Relaxed structures from a DFT study of interstitial H near the interface of amorphous SiO2 on amorphous InGaZnO4

They can include metastable forms and reference structures, such as a clean host or a free molecule. Learned potentials proposed many of the starting structures, and made any amorphous part.

A periodic cell (Ga20HIn20O150Si35Zn20, charge -1), relaxed in r2SCAN:
246
Lattice="11 0 0 0 11 0 0 0 26.3236" pbc="T T T"
Si 9.334 10.105 0.126
O 4.766 10.294 0.085
O 7.644 9.971 0.202
O 6.747 1.899 0.348
O 9.767 0.566 0.523
O 4.689 3.748 0.521
O 1.572 7.492 0.508
Zn 8.846 2.173 0.613
Zn 0.471 5.81 0.634
Ga 6.299 0.174 0.725
O 2.216 2.537 0.746
O 2.113 10.46 0.806
In 5.408 5.787 0.876
O 9.555 6.024 1.033
O 6.627 7.474 1.136
O 10.02 9.028 1.16
In 8.615 7.589 1.881
Ga 0.941 8.726 1.903
Zn 3.004 3.903 2.007
In 1.911 1.022 2.202
O 9.039 3.251 2.199
O 1.069 4.741 2.223
O 6.077 10.808 2.491
O 4.319 5.405 2.65
Zn 4.644 9.389 2.695
O 2.742 8.469 2.82
Ga 10.686 3.623 2.879
O 10.997 7.487 3.091
O 0.753 10.251 3.137
O 6.007 2.845 3.154
O 0.446 2.019 3.318
O 3.529 10.939 3.326
O 3.143 2.546 3.456
Zn 7.866 2.493 3.496
Zn 3.681 6.997 3.735
O 8.172 8.555 3.663
Ga 5.565 4.515 3.775
O 7.022 5.632 3.917
Zn 0.801 5.912 3.941
Zn 7.419 10.296 3.867
In 5.05 1.212 4.017
O 8.569 0.83 4.243
Ga 2.267 9.848 4.15
O 5.153 8.224 4.257
O 10.364 4.527 4.518
In 10.655 0.613 4.662
In 9.97 8.185 4.779
O 2.446 6.134 4.925
Zn 6.845 7.409 4.881
Ga 2.571 2.211 5.188
O 6.174 10.883 5.28
O 1.762 0.559 5.395
O 4.777 4.575 5.441
In 8.397 4.937 5.394
O 7.297 3.139 5.567
O 2.652 9.006 5.702
O 8.605 6.961 5.838
O 10.565 9.845 5.771
O 4.272 1.889 5.922
Zn 5.05 9.31 5.98
O 0.206 6.99 6.081
O 10.126 1.856 6.318
O 1.876 3.567 6.275
Ga 3.174 4.985 6.284
In 7.941 1.234 6.371
Zn 10.877 3.654 6.354
Ga 1.901 7.527 6.517
Ga 5.637 3.497 6.736
O 6.229 7.935 6.954
O 9.456 4.774 7.288
In 2.002 10.48 7.261
O 3.024 6.389 7.441
Ga 10.013 6.621 7.492
O 8.164 10.5 7.495
O 6.144 1.819 7.607
O 6.607 4.904 7.643
O 4.243 10.133 7.569
Ga 4.514 0.951 7.681
Zn 10.039 9.825 7.656
O 4.016 3.909 7.899
Ga 7.522 8.822 7.921
O 2.745 1.271 8.189
O 1.562 8.609 8.167
O 9.226 8.111 8.271
Zn 10.369 1.657 8.363
O 8.499 2.219 8.444
Ga 2.401 3.044 8.445
Zn 5.659 6.59 8.369
O 0.325 10.991 8.473
Ga 7.952 4.018 8.618
O 0.558 3.26 8.735
O 0.371 6.152 8.759
Ga 6.829 1.449 9.401
In 2.283 6.965 9.403
O 4.352 7.61 9.479
Ga 10.763 4.684 9.649
O 6.847 9.053 9.634
O 5.03 0.694 9.669
In 4.765 9.586 9.77
O 6.625 3.277 9.921
Zn 4.844 4.095 9.869
O 8.931 4.927 9.913
Zn 0.914 9.646 10.011
O 3.126 3.034 10.239
O 6.24 6.042 10.434
O 3.445 5.554 10.582
O 2.833 10.098 10.714
O 7.649 0.663 10.839
O 10.282 10.316 10.846
In 3.11 1.11 10.944
In 8.334 9.611 10.983
O 1.381 7.987 11.104
Ga 7.896 5.819 11.233
O 0.499 4.975 11.319
Ga 4.752 6.699 11.34
O 9.714 2.51 11.383
Zn 2.327 4.258 11.521
O 8.912 7.292 11.675
Ga 10.524 0.892 11.818
O 1.229 1.591 11.901
In 7.693 2.591 11.851
O 4.758 8.485 12.013
O 5.657 2.489 12.328
In 0.136 6.904 12.376
Zn 10.48 3.857 12.579
O 7.596 4.603 12.587
In 2.687 8.905 12.749
O 7.569 9.476 12.919
O 3.554 1.078 13.018
O 4.543 5.68 13.078
O 9.863 0.057 13.396
O 2.412 4.133 13.436
O 2.178 6.825 13.436
Si 5.049 1.519 13.518
Ga 5.74 9.168 13.533
O 5.879 0.122 13.634
O 10.207 5.514 13.649
Zn 8.482 7.854 13.581
O 10.375 8.39 13.692
O 1.316 10.164 13.675
Zn 7.844 0.177 13.95
In 1.841 2.01 13.933
In 5.934 4.188 13.92
Si 3.1 5.56 13.926
O 8.155 2.109 14.035
O 10.786 2.689 14.07
Si 10.794 9.897 14.12
O 6.58 7.668 14.364
O 4.067 9.123 14.476
O 5.019 2.521 14.759
Si 9.433 2.569 14.962
Si 9.739 5.48 15.2
O 8.613 6.659 15.405
O 9.092 4.047 15.542
O 3.448 5.465 15.499
O 6.361 5.239 15.563
Si 6.953 6.695 15.625
O 10.335 10.046 15.686
O 1.845 1.877 15.897
O 0.003 5.776 16.142
Si 4.015 9.617 16.052
O 9.706 1.571 16.194
O 5.382 10.472 16.22
O 2.628 10.376 16.32
O 7.849 10.815 16.344
Si 9.456 0.035 16.62
Si 2.41 0.868 17
O 6.6 7.399 17.028
Si 3.578 4.975 17.072
O 4.155 8.404 17.1
Si 6.449 0.155 17.22
O 4.185 3.539 17.282
O 6.265 1.709 17.533
O 3.816 1.18 17.64
O 2.045 4.996 17.637
Si 0.561 5.589 17.639
O 4.447 6.043 17.945
Si 5.209 7.449 17.876
O 1.266 0.775 18.166
O 9.828 10.8 18.163
Si 4.889 2.371 18.272
O 0.573 7.071 18.307
O 10.571 4.627 18.492
O 6.537 10.375 18.645
Si 10.907 0.702 18.993
O 10.154 2.116 19.226
O 5.709 3.621 19.227
O 5.676 8.025 19.332
H 4.565 1.743 19.606
Si 10.436 3.609 19.737
Si 1.188 7.408 19.749
O 2.64 8.122 19.658
Si 5.883 9.561 19.863
O 3.299 4.138 20.349
O 4.38 9.996 20.306
O 0.202 0.048 20.436
Si 4.923 4.064 20.527
O 0.805 3.521 20.591
O 1.376 6.041 20.575
O 0.205 8.413 20.551
O 9.243 4.138 20.725
O 5.326 5.598 20.906
Si 3.357 8.902 20.891
Si 1.921 4.59 21.015
O 6.736 9.73 21.231
Si 0.62 9.782 21.325
O 2.199 9.707 21.684
O 5.161 3.183 21.892
O 4.063 7.798 21.872
Si 5.044 6.54 22.157
Si 8.925 3.997 22.294
O 7.69 3.014 22.579
O 2.05 4.69 22.627
O 6.503 7.081 22.576
O 6.102 0.884 22.729
O 10.866 9.886 22.734
Si 6.762 10.404 22.725
Si 6.189 2.482 22.896
O 8.971 8.075 22.868
O 10.272 3.495 23.035
O 8.573 5.44 23.034
O 8.347 10.636 23.048
Si 7.925 6.926 23.267
O 4.43 5.639 23.395
Si 9.465 9.538 23.404
Si 2.968 5.088 23.874
O 6.095 9.497 23.873
O 5.802 2.882 24.439
Si 10.636 3.455 24.613
O 2.349 6.373 24.678
O 2.997 3.738 24.797
O 0.791 2.356 24.86
O 7.695 6.984 24.887
O 9.718 9.521 24.992
O 3.049 0.951 25.147
O 2.845 9.108 25.076
O 10.956 4.941 25.228
O 9.194 3.169 25.341
Si 2.307 2.401 25.449
In 8.755 5.269 25.645
In 6.204 8.473 25.613
Si 2.759 7.583 25.678
Si 3.175 10.491 25.903
Si 5.977 3.215 26.01
O 4.316 7.279 26.146
O 6.903 4.56 26.238

A periodic cell (Ga20HIn20O150Si35Zn20, charge -1), relaxed in r2SCAN:
246
Lattice="11 0 0 0 11 0 0 0 26.3236" pbc="T T T"
O 6.867 4.527 0.021
Si 9.293 10.067 0.101
O 4.713 10.275 0.093
O 7.599 9.95 0.165
O 9.725 0.544 0.432
O 6.688 1.873 0.379
O 1.547 7.449 0.519
Zn 8.806 2.142 0.623
O 4.62 3.745 0.568
Zn 0.441 5.769 0.599
Ga 6.256 0.138 0.725
O 2.149 2.481 0.738
O 2.054 10.398 0.813
In 5.397 5.785 0.944
O 9.538 6.011 1.013
O 6.649 7.451 1.141
O 9.99 9.031 1.168
In 8.635 7.566 1.917
Ga 0.933 8.721 1.896
Zn 2.989 3.869 1.986
In 1.886 0.989 2.209
O 9.028 3.228 2.193
O 1.056 4.721 2.198
O 6.065 10.779 2.494
O 4.302 5.397 2.687
Zn 4.631 9.371 2.713
O 2.723 8.452 2.829
Ga 10.677 3.607 2.872
O 10.964 7.475 3.08
O 0.735 10.236 3.147
O 5.997 2.839 3.158
O 0.427 2.002 3.315
O 3.512 10.927 3.312
O 3.126 2.532 3.447
Zn 7.857 2.493 3.511
O 8.169 8.56 3.675
Ga 5.566 4.509 3.791
Zn 3.672 6.991 3.758
O 7.024 5.633 3.906
Zn 0.797 5.905 3.921
Zn 7.408 10.297 3.883
In 5.033 1.203 4.012
Ga 2.254 9.84 4.157
O 8.562 0.828 4.256
O 5.149 8.21 4.264
O 10.363 4.524 4.504
In 10.649 0.61 4.677
In 9.97 8.187 4.79
O 2.427 6.127 4.931
Zn 6.844 7.411 4.889
Ga 2.566 2.215 5.187
O 6.151 10.881 5.279
O 1.765 0.559 5.391
In 8.404 4.949 5.391
O 4.78 4.587 5.451
O 7.303 3.155 5.559
O 2.678 9.005 5.702
O 8.599 6.968 5.837
O 10.61 9.834 5.773
O 4.267 1.894 5.913
Zn 5.041 9.31 5.988
O 0.205 6.992 6.085
O 10.132 1.864 6.322
O 1.875 3.572 6.276
Ga 3.173 4.99 6.294
In 7.949 1.257 6.383
Zn 10.88 3.661 6.356
Ga 1.901 7.534 6.518
Ga 5.649 3.525 6.746
O 6.237 7.955 6.963
O 9.465 4.785 7.282
In 2.015 10.489 7.26
O 3.042 6.407 7.44
O 8.201 10.496 7.446
Ga 10.032 6.622 7.509
O 6.148 1.844 7.599
O 6.624 4.932 7.634
O 4.252 10.154 7.579
Ga 4.516 0.976 7.672
Zn 10.067 9.817 7.653
O 4.018 3.918 7.896
Ga 7.54 8.842 7.918
O 2.747 1.285 8.181
O 1.567 8.617 8.153
O 9.238 8.114 8.273
Zn 10.369 1.66 8.372
O 8.502 2.244 8.44
Ga 2.402 3.054 8.446
Zn 5.691 6.615 8.384
O 0.337 0 8.467
Ga 7.971 4.051 8.619
O 0.561 3.261 8.741
O 0.4 6.145 8.758
Ga 6.817 1.512 9.409
In 2.306 6.985 9.402
O 4.374 7.647 9.489
O 6.874 9.12 9.626
O 5.032 0.743 9.667
Ga 10.789 4.686 9.668
In 4.789 9.63 9.763
O 6.635 3.334 9.913
Zn 4.847 4.11 9.876
O 8.96 4.953 9.91
Zn 0.925 9.674 10.014
O 3.126 3.061 10.236
O 6.3 6.12 10.431
O 3.5 5.575 10.582
O 2.86 10.134 10.711
O 7.663 0.726 10.821
O 10.309 10.385 10.843
In 3.118 1.145 10.96
In 8.354 9.702 10.979
O 1.395 8.021 11.064
Ga 7.943 5.85 11.239
O 0.536 4.997 11.328
Ga 4.798 6.752 11.323
O 9.753 2.55 11.406
Zn 2.363 4.291 11.531
O 8.971 7.309 11.688
Ga 10.57 0.938 11.852
O 1.265 1.669 11.941
In 7.734 2.601 11.89
O 4.8 8.533 12.025
O 5.68 2.564 12.301
In 0.148 6.943 12.345
Zn 10.536 3.874 12.611
O 7.63 4.633 12.588
In 2.764 8.958 12.736
O 7.614 9.515 12.897
O 3.587 1.139 13.022
O 4.583 5.764 13.079
O 9.935 0.079 13.408
O 2.207 6.915 13.363
Si 5.094 1.577 13.488
O 2.458 4.221 13.457
Ga 5.804 9.239 13.533
O 5.938 0.196 13.571
Zn 8.54 7.921 13.585
O 1.41 10.213 13.627
O 10.244 5.534 13.652
O 10.443 8.427 13.684
In 5.967 4.258 13.904
Si 3.125 5.672 13.891
In 1.909 2.083 13.978
O 8.215 2.099 14.028
Zn 7.881 0.143 14.104
O 10.848 2.712 14.122
Si 10.899 9.931 14.095
O 6.655 7.743 14.388
O 4.174 9.273 14.52
O 5.037 2.591 14.721
Si 9.47 2.555 14.982
Si 9.756 5.466 15.194
O 8.665 6.669 15.432
O 9.085 4.04 15.53
O 3.393 5.731 15.481
O 6.367 5.32 15.553
Si 7.006 6.756 15.639
O 10.606 10.097 15.679
O 2.067 2.109 15.958
O 0.034 5.675 16.143
Si 4.241 9.818 16.084
O 8.022 10.626 16.07
O 9.749 1.554 16.214
O 5.613 10.625 16.264
O 2.902 10.659 16.401
Si 9.557 10.971 16.562
O 4.37 3.827 17.028
Si 3.572 5.197 17.008
Si 2.485 1.072 17.095
O 6.658 7.432 17.063
O 4.259 8.573 17.116
O 6.21 1.881 17.221
Si 6.744 0.31 17.33
Si 0.546 5.479 17.649
O 2.087 5.014 17.651
Si 4.938 2.589 17.873
Si 5.26 7.571 17.883
H 7.978 0.712 18.045
O 3.714 1.548 18.038
O 4.425 6.196 17.957
O 1.266 0.88 18.137
O 9.983 10.635 18.089
O 0.428 6.943 18.342
O 10.613 4.435 18.472
O 6.138 10.576 18.72
Si 10.936 0.605 18.968
O 10.091 1.956 19.275
O 5.36 3.134 19.363
O 5.69 8.084 19.369
Si 10.361 3.464 19.741
O 2.481 8.036 19.661
Si 1.032 7.315 19.776
Si 5.727 9.632 19.916
O 3.122 4.05 20.419
O 4.205 9.901 20.434
O 0.33 10.928 20.376
Si 4.705 3.846 20.628
O 1.22 5.955 20.619
O 0.042 8.317 20.573
O 0.672 3.413 20.685
O 9.129 4.016 20.673
O 5.296 5.34 20.88
Si 3.225 8.735 20.929
Si 1.75 4.517 21.097
Si 0.533 9.667 21.339
O 6.617 9.805 21.266
O 3.965 7.562 21.785
O 2.069 9.444 21.812
O 4.945 2.984 21.982
Si 4.994 6.36 22.09
Si 8.808 3.92 22.252
O 7.522 2.99 22.528
O 6.434 6.966 22.462
O 1.917 4.644 22.698
O 10.704 9.898 22.685
O 8.861 8.028 22.848
Si 6.641 10.349 22.799
O 5.987 0.825 22.935
Si 6.071 2.424 22.987
O 10.134 3.397 23.017
O 8.514 5.385 22.951
Si 7.835 6.847 23.209
O 8.216 10.577 23.158
O 4.376 5.492 23.348
Si 9.356 9.477 23.414
Si 2.917 5.005 23.897
O 5.967 9.346 23.857
O 5.75 2.926 24.503
Si 10.542 3.414 24.587
O 2.357 6.3 24.721
O 0.708 2.325 24.842
O 2.952 3.65 24.801
O 7.579 6.878 24.826
O 9.674 9.409 24.991
O 2.955 0.882 25.138
O 2.815 9.047 25.084
O 10.88 4.907 25.182
O 9.109 3.149 25.342
Si 2.221 2.333 25.443
In 6.174 8.418 25.633
In 8.69 5.244 25.66
Si 2.744 7.532 25.705
Si 3.121 10.436 25.909
Si 5.92 3.204 26.085
O 4.299 7.246 26.185

A periodic cell (Ga20HIn20O150Si35Zn20, net moment 1 μB), relaxed in r2SCAN:
246
Lattice="11 0 0 0 11 0 0 0 26.3236" pbc="T T T"
O 4.761 10.301 0.043
Si 9.319 10.087 0.102
O 7.627 9.974 0.17
O 9.764 0.559 0.443
O 6.725 1.898 0.402
O 1.55 7.483 0.51
Zn 8.841 2.157 0.614
O 4.644 3.755 0.567
Zn 0.451 5.787 0.585
Ga 6.284 0.161 0.726
O 2.166 2.515 0.723
O 2.112 10.441 0.804
In 5.407 5.802 0.922
O 9.545 6.03 0.985
O 6.646 7.473 1.145
O 10.003 9.04 1.166
In 8.636 7.575 1.901
Ga 0.921 8.722 1.899
Zn 3 3.887 1.976
In 1.899 1.011 2.192
O 9.039 3.244 2.189
O 1.061 4.739 2.193
O 6.059 10.784 2.487
O 4.307 5.41 2.672
Zn 4.624 9.378 2.704
O 2.715 8.46 2.826
Ga 10.687 3.62 2.864
O 10.957 7.479 3.08
O 0.737 10.25 3.129
O 6.002 2.846 3.159
O 0.445 2.019 3.316
O 3.515 10.934 3.321
O 3.139 2.542 3.437
Zn 7.86 2.493 3.483
Zn 3.666 6.995 3.742
O 8.163 8.55 3.674
Ga 5.559 4.515 3.782
O 7.02 5.632 3.91
Zn 0.801 5.913 3.906
Zn 7.407 10.291 3.864
In 5.038 1.208 4.004
Ga 2.248 9.848 4.147
O 8.557 0.829 4.232
O 5.14 8.219 4.255
O 10.364 4.533 4.502
In 10.644 0.614 4.652
In 9.962 8.182 4.788
O 2.422 6.138 4.928
Zn 6.835 7.405 4.875
Ga 2.562 2.216 5.168
O 6.163 10.887 5.276
O 1.755 0.564 5.386
O 4.771 4.586 5.445
In 8.401 4.942 5.38
O 7.293 3.151 5.569
O 2.655 9.011 5.699
O 10.58 9.844 5.763
O 4.264 1.894 5.91
O 8.597 6.961 5.853
Zn 5.033 9.312 5.966
O 0.197 7.001 6.094
O 10.114 1.864 6.304
O 1.871 3.564 6.269
Zn 10.874 3.658 6.33
Ga 3.162 4.985 6.28
In 7.929 1.238 6.357
Ga 1.899 7.529 6.508
Ga 5.638 3.507 6.729
O 6.216 7.936 6.935
In 1.999 10.489 7.245
O 9.453 4.772 7.285
O 3.025 6.393 7.438
Ga 10.007 6.624 7.499
O 8.17 10.499 7.468
O 6.141 1.828 7.605
O 6.599 4.91 7.648
Zn 10.041 9.826 7.638
O 4.247 10.143 7.565
Ga 4.512 0.964 7.657
O 4.009 3.907 7.895
Ga 7.519 8.824 7.881
O 2.749 1.266 8.192
O 1.573 8.618 8.167
Zn 10.367 1.661 8.336
O 9.219 8.12 8.281
O 8.496 2.219 8.445
Ga 2.399 3.038 8.441
Zn 5.662 6.601 8.355
O 0.323 10.997 8.456
Ga 7.965 4.025 8.593
O 0.561 3.252 8.737
O 0.364 6.154 8.769
Ga 6.829 1.46 9.401
In 2.284 6.962 9.393
O 4.353 7.623 9.481
O 6.841 9.076 9.593
O 5.038 0.707 9.677
Ga 10.775 4.673 9.652
In 4.761 9.605 9.732
Zn 4.844 4.105 9.834
O 6.628 3.293 9.916
O 8.941 4.903 9.919
Zn 0.927 9.646 9.97
O 3.133 3.037 10.237
O 6.268 6.084 10.417
O 3.471 5.558 10.572
O 2.843 10.115 10.725
O 7.675 0.688 10.846
O 10.31 10.323 10.836
In 8.363 9.615 10.89
In 3.144 1.123 10.954
O 1.382 8.003 11.079
Ga 7.918 5.841 11.207
O 0.53 4.971 11.315
Ga 4.769 6.727 11.309
O 9.764 2.521 11.4
Zn 2.359 4.265 11.521
O 8.956 7.296 11.649
Ga 10.568 0.896 11.799
In 7.733 2.658 11.799
O 1.268 1.596 11.94
O 4.755 8.496 12.027
O 5.703 2.505 12.336
In 0.134 6.905 12.336
Zn 10.563 3.836 12.601
O 7.606 4.641 12.576
In 2.689 8.932 12.712
O 7.571 9.467 12.814
O 3.597 1.104 13.038
O 4.562 5.716 13.067
O 9.918 0.059 13.384
O 2.181 6.864 13.379
Si 5.101 1.53 13.521
O 2.446 4.164 13.45
Zn 8.505 7.888 13.54
Ga 5.75 9.192 13.512
O 5.923 0.127 13.637
O 10.23 5.5 13.633
Zn 7.902 0.205 13.686
O 10.399 8.394 13.675
O 1.362 10.168 13.74
In 5.951 4.215 13.884
Si 3.108 5.62 13.884
In 1.89 2.021 13.967
O 8.206 2.099 13.989
O 10.847 2.684 14.128
Si 10.825 9.891 14.121
O 6.632 7.749 14.387
O 4.069 9.207 14.493
O 5.092 2.525 14.769
Si 9.452 2.546 14.956
Si 9.748 5.452 15.176
O 8.643 6.647 15.396
O 9.074 4.025 15.516
O 6.347 5.293 15.527
O 3.411 5.643 15.475
Si 6.989 6.726 15.61
O 10.355 10.031 15.684
O 2.103 2.018 15.946
O 0.023 5.681 16.125
Si 4.044 9.686 16.06
O 9.704 1.549 16.2
O 5.368 10.592 16.253
O 2.731 10.514 16.481
O 7.885 10.757 16.457
Si 9.489 0.007 16.635
Si 3.581 5.111 17.001
O 6.64 7.402 17.034
Si 2.462 1.001 17.114
O 4.388 3.735 17.05
O 4.209 8.457 17.084
Si 6.498 0.177 17.225
O 6.306 1.776 17.384
O 2.082 4.94 17.619
Si 0.569 5.508 17.623
Si 4.955 2.52 17.922
Si 5.247 7.496 17.863
O 3.78 1.409 17.987
O 4.44 6.107 17.957
O 1.258 0.931 18.191
O 9.914 10.761 18.165
O 0.56 6.997 18.27
O 10.581 4.552 18.488
O 6.443 10.515 18.705
Si 10.915 0.708 19.027
O 10.076 2.072 19.269
O 5.718 8.066 19.316
O 5.345 3.085 19.399
O 2.594 8.1 19.596
Si 1.145 7.381 19.712
Si 10.337 3.579 19.756
Si 5.853 9.595 19.887
H 7.651 1.395 20.301
O 4.33 9.961 20.322
O 0.276 0.034 20.441
O 3.117 4.009 20.419
O 0.155 8.399 20.486
O 1.331 6.028 20.566
O 0.651 3.514 20.684
Si 4.699 3.845 20.652
O 9.108 4.109 20.698
O 5.262 5.356 20.854
Si 3.323 8.82 20.859
Si 1.773 4.574 21.085
O 6.714 9.76 21.238
Si 0.601 9.727 21.317
O 4.048 7.656 21.742
O 2.17 9.576 21.704
O 4.958 3.006 22.01
Si 5.017 6.401 22.063
Si 8.822 3.963 22.284
O 6.485 6.952 22.412
O 7.532 3.041 22.553
O 1.93 4.712 22.682
O 10.819 9.827 22.705
O 8.9 8.04 22.847
Si 6.743 10.357 22.764
O 6.062 0.824 22.857
Si 6.097 2.423 22.99
O 10.156 3.414 23.01
O 8.548 5.41 23.03
O 8.322 10.605 23.084
Si 7.853 6.883 23.224
O 4.382 5.559 23.326
Si 9.43 9.482 23.404
O 6.084 9.356 23.827
Si 2.928 5.06 23.888
O 5.755 2.869 24.515
Si 10.573 3.431 24.581
O 2.366 6.349 24.712
O 0.744 2.346 24.819
O 2.973 3.7 24.785
O 7.574 6.926 24.832
O 9.7 9.44 24.988
O 3 0.926 25.12
O 2.835 9.086 25.071
O 10.91 4.924 25.171
O 9.14 3.163 25.336
Si 2.254 2.371 25.428
In 8.706 5.264 25.625
In 6.182 8.458 25.636
Si 2.752 7.575 25.702
Si 3.158 10.477 25.889
Si 5.943 3.21 26.084
O 4.306 7.281 26.185
O 6.874 4.55 26.296

A periodic cell (Ga20HIn20O150Si35Zn20, charge +1), relaxed in r2SCAN:
246
Lattice="11 0 0 0 11 0 0 0 26.3236" pbc="T T T"
O 4.781 10.325 0.015
Si 9.318 10.095 0.115
O 7.626 9.99 0.172
O 9.771 0.569 0.429
O 6.737 1.915 0.412
O 1.543 7.51 0.516
Zn 8.858 2.171 0.615
O 4.646 3.762 0.565
Zn 0.45 5.807 0.597
Ga 6.289 0.182 0.737
O 2.163 2.544 0.723
O 2.14 10.478 0.808
In 5.4 5.813 0.926
O 9.544 6.049 0.994
O 6.646 7.48 1.157
O 9.993 9.052 1.185
In 8.632 7.582 1.927
Ga 0.908 8.726 1.924
Zn 2.994 3.907 1.987
In 1.903 1.032 2.196
O 9.045 3.259 2.188
O 1.059 4.76 2.204
O 6.053 10.793 2.492
O 4.306 5.421 2.678
Zn 4.616 9.393 2.722
O 2.701 8.473 2.838
Ga 10.688 3.636 2.873
O 10.942 7.488 3.096
O 0.734 10.268 3.131
O 6.005 2.864 3.166
O 0.449 2.037 3.325
O 3.513 10.947 3.335
O 3.141 2.556 3.441
Zn 7.862 2.506 3.48
Zn 3.658 7.006 3.745
O 8.156 8.56 3.696
Ga 5.56 4.531 3.791
O 7.024 5.648 3.92
Zn 0.794 5.926 3.922
Zn 7.403 10.304 3.873
In 5.037 1.226 4.008
O 8.554 0.844 4.235
Ga 2.241 9.867 4.157
O 5.132 8.228 4.257
O 10.36 4.545 4.514
In 10.64 0.63 4.656
In 9.956 8.196 4.808
O 2.418 6.153 4.94
Zn 6.826 7.414 4.887
Ga 2.559 2.23 5.17
O 6.157 10.903 5.282
O 1.752 0.58 5.393
In 8.401 4.955 5.393
O 4.772 4.605 5.455
O 7.289 3.166 5.583
O 2.652 9.027 5.708
O 10.589 9.86 5.77
O 4.263 1.913 5.915
O 8.597 6.973 5.881
Zn 5.022 9.324 5.961
O 0.197 7.016 6.111
O 10.107 1.877 6.313
O 1.869 3.575 6.276
Zn 10.873 3.669 6.337
Ga 3.159 4.996 6.287
In 7.922 1.25 6.36
Ga 1.902 7.541 6.514
Ga 5.637 3.517 6.734
O 6.207 7.942 6.928
In 1.992 10.503 7.248
O 9.45 4.781 7.305
O 3.024 6.403 7.447
Ga 10.002 6.64 7.512
O 8.169 10.508 7.464
Ga 4.513 0.976 7.649
O 6.14 1.839 7.62
Zn 10.038 9.844 7.641
O 4.25 10.155 7.566
O 6.593 4.916 7.669
O 4.006 3.916 7.903
Ga 7.516 8.83 7.861
O 2.756 1.27 8.205
O 1.582 8.632 8.183
Zn 10.366 1.673 8.341
O 9.215 8.139 8.301
Zn 5.66 6.61 8.354
O 0.32 0.008 8.468
O 8.493 2.221 8.467
Ga 2.401 3.041 8.45
Ga 7.968 4.031 8.599
O 0.566 3.259 8.746
O 0.356 6.172 8.787
Ga 6.83 1.461 9.418
In 2.285 6.963 9.398
O 4.356 7.626 9.493
O 6.833 9.085 9.572
O 5.047 0.709 9.694
Ga 10.779 4.68 9.657
In 4.755 9.611 9.705
Zn 4.844 4.117 9.82
O 6.624 3.297 9.934
O 8.944 4.884 9.946
Zn 0.939 9.648 9.964
O 3.142 3.038 10.249
O 6.279 6.103 10.425
O 3.48 5.563 10.58
O 2.85 10.117 10.73
In 8.38 9.6 10.836
O 7.689 0.693 10.874
O 10.326 10.308 10.858
In 3.174 1.123 10.961
O 1.388 8.005 11.092
Ga 7.925 5.853 11.212
O 0.547 4.976 11.319
Ga 4.776 6.733 11.31
O 9.794 2.513 11.413
Zn 2.374 4.269 11.526
O 8.976 7.305 11.64
Ga 10.591 0.885 11.803
In 7.761 2.698 11.777
O 1.294 1.576 11.958
O 4.747 8.493 12.05
In 0.139 6.907 12.34
O 5.75 2.467 12.38
Zn 10.603 3.831 12.602
O 7.604 4.659 12.586
In 2.688 8.928 12.697
O 7.551 9.476 12.755
O 3.631 1.082 13.056
O 4.566 5.71 13.08
O 9.945 0.059 13.407
O 2.184 6.859 13.396
Zn 7.919 0.232 13.531
O 2.457 4.154 13.462
Zn 8.507 7.92 13.508
Ga 5.756 9.19 13.508
Si 5.126 1.51 13.564
O 10.231 5.497 13.626
O 10.396 8.392 13.707
O 5.945 0.108 13.777
O 1.383 10.146 13.776
In 5.951 4.203 13.878
Si 3.112 5.615 13.892
In 1.914 2.013 13.967
O 8.226 2.099 13.975
O 10.873 2.688 14.142
Si 10.842 9.886 14.142
O 6.66 7.751 14.363
O 4.08 9.203 14.522
O 5.102 2.515 14.806
Si 9.465 2.554 14.939
Si 9.751 5.452 15.167
O 8.65 6.642 15.407
O 9.077 4.026 15.51
O 6.34 5.292 15.522
O 3.41 5.634 15.49
Si 7 6.718 15.581
O 10.387 10.043 15.722
O 2.093 1.962 15.955
O 0.031 5.681 16.115
Si 3.982 9.601 16.091
O 9.698 1.57 16.207
O 7.881 10.771 16.423
O 2.7 10.456 16.532
O 5.324 10.454 16.463
Si 9.497 0.031 16.617
Si 3.565 5.094 17.008
O 6.622 7.419 16.993
Si 6.511 0.213 17.132
Si 2.418 0.953 17.13
O 4.326 3.69 17.059
O 4.118 8.335 17.074
O 6.255 1.755 17.425
O 2.072 4.963 17.643
Si 0.554 5.522 17.618
Si 5.235 7.442 17.821
O 3.727 1.369 18.029
Si 4.879 2.502 17.958
O 4.483 6.036 17.98
O 1.181 0.871 18.178
O 9.772 10.81 18.203
O 0.535 7.013 18.265
O 10.562 4.567 18.48
O 6.703 10.53 18.783
Si 10.85 0.725 19.046
H 7.622 10.684 19.085
O 5.759 8.081 19.248
O 10.034 2.099 19.287
O 5.312 3.063 19.419
O 2.587 8.123 19.563
Si 1.139 7.392 19.697
Si 10.318 3.612 19.76
Si 5.862 9.518 19.952
O 4.354 9.979 20.238
O 3.106 4.009 20.439
O 0.187 0.042 20.459
O 0.163 8.415 20.482
O 1.348 6.048 20.554
O 0.64 3.536 20.673
Si 4.687 3.856 20.671
O 9.098 4.149 20.702
O 5.249 5.373 20.842
Si 3.313 8.852 20.813
Si 1.762 4.59 21.093
O 6.757 9.761 21.241
Si 0.593 9.743 21.319
O 2.186 9.651 21.641
O 4.088 7.716 21.683
O 4.963 3.025 22.027
Si 5.012 6.426 22.05
Si 8.82 3.985 22.291
O 6.482 6.974 22.393
O 7.541 3.037 22.529
O 1.905 4.743 22.686
O 10.852 9.799 22.729
O 6.087 0.833 22.818
O 8.894 8.05 22.845
Si 6.779 10.375 22.797
Si 6.11 2.436 22.995
O 10.159 3.444 23.008
O 8.524 5.422 23.038
O 8.364 10.617 23.065
Si 7.84 6.898 23.233
O 4.351 5.607 23.302
Si 9.45 9.474 23.422
O 6.115 9.364 23.828
Si 2.906 5.095 23.892
O 5.775 2.863 24.52
Si 10.575 3.457 24.584
O 2.355 6.389 24.71
O 0.752 2.376 24.811
O 2.975 3.735 24.782
O 7.555 6.944 24.834
O 9.696 9.433 25.002
O 3.011 0.961 25.114
O 2.838 9.116 25.072
O 10.907 4.951 25.173
O 9.142 3.182 25.333
Si 2.259 2.402 25.43
In 8.704 5.283 25.64
Si 2.746 7.607 25.712
In 6.175 8.479 25.663
Si 3.171 10.511 25.886
Si 5.95 3.221 26.093
O 4.3 7.301 26.189
O 6.87 4.569 26.289
